Relaxed structures: In0.4375Ga0.5625As0.5Sb0.5/AlAs0.125Sb0.875 on InAs(001)

Each layer is strained to the substrate's lattice, and an alloy is one quasirandom cell.

A superlattice of the two layers (Al24As16Ga13In11Sb32), relaxed in r2SCAN:
96
Lattice="8.6069 0 0 0 8.6069 0 0 0 36.4695" pbc="T T T"
Ga 4.215 4.199 0.53
Ga 4.301 0.106 0.638
Ga 0.11 4.299 0.687
In 8.58 0.008 0.822
As 2.222 4.301 2.005
As 2.307 0.008 2.092
Sb 6.403 4.227 2.08
As 6.277 0.09 2.162
Ga 6.359 2.065 3.619
In 2.23 2.175 3.565
In 2.322 6.441 3.595
In 6.285 6.547 3.707
Sb 8.52 2.098 5.089
Sb 0.035 6.495 5.187
Sb 4.376 2.151 5.342
As 4.264 6.497 5.404
Ga 4.334 4.417 6.746
In 8.555 4.261 6.809
In 0.096 0.036 6.944
Ga 4.251 8.538 6.862
Sb 2.27 4.23 8.337
As 2.299 0.062 8.39
Sb 6.32 4.345 8.461
Sb 6.357 8.568 8.487
Ga 2.336 2.063 9.84
Ga 6.293 2.163 9.943
In 2.206 6.524 9.948
Ga 6.41 6.441 10.062
Sb 0.036 2.209 11.227
As 4.282 2.128 11.4
As 8.534 6.397 11.355
As 4.385 6.481 11.493
Ga 4.249 4.291 12.738
Ga 4.33 0.019 12.82
Ga 0.067 4.375 12.754
In 8.566 8.548 12.869
As 2.17 4.351 14.092
As 2.266 8.569 14.178
As 6.331 0.066 14.312
Sb 6.449 4.233 14.254
In 2.169 2.176 15.591
In 2.252 6.441 15.734
Ga 6.421 2.05 15.762
In 6.337 6.546 15.875
Sb 4.329 2.142 17.343
Sb 8.567 2.099 17.3
Sb 0.039 6.488 17.45
As 4.244 6.484 17.47
Al 4.302 4.396 18.777
Al 8.592 4.246 18.855
Al 4.189 8.536 18.867
Al 0.127 0.042 18.984
As 2.2 0.026 20.389
Sb 6.422 0.012 20.356
Sb 2.177 4.272 20.357
Sb 6.416 4.287 20.375
Al 2.157 6.55 21.774
Al 2.27 2.056 21.873
Al 6.32 2.138 21.947
Al 6.452 6.461 21.879
Sb 0.009 2.134 23.337
As 4.277 2.129 23.383
Sb 0.027 6.468 23.37
Sb 4.277 6.46 23.377
Al 4.297 0.095 24.836
Al 4.285 4.192 24.821
Al 8.606 0.009 24.915
Al 0.013 4.288 24.895
Sb 2.167 0.015 26.427
Sb 6.433 0.014 26.424
Sb 2.169 4.282 26.431
Sb 6.435 4.283 26.429
Al 2.15 2.146 27.992
Al 6.457 2.133 28.011
Al 2.163 6.455 27.967
Al 6.441 6.47 27.985
Sb 4.289 2.122 29.548
Sb 4.289 6.485 29.545
Sb 0.015 2.131 29.555
Sb 0.013 6.475 29.553
Al 4.293 4.304 31.037
Al 0.007 4.291 31.085
Al 0.105 0.016 31.165
Al 4.21 0 31.155
As 2.167 0.023 32.601
Sb 6.452 0.022 32.627
Sb 2.178 4.295 32.618
Sb 6.425 4.273 32.6
Al 2.168 6.577 34.024
Al 2.254 2.046 34.096
Al 6.448 6.441 34.113
Al 6.335 2.158 34.216
As 4.258 2.114 35.597
Sb 0.029 2.198 35.582
Sb 0.027 6.414 35.593
Sb 4.286 6.492 35.623
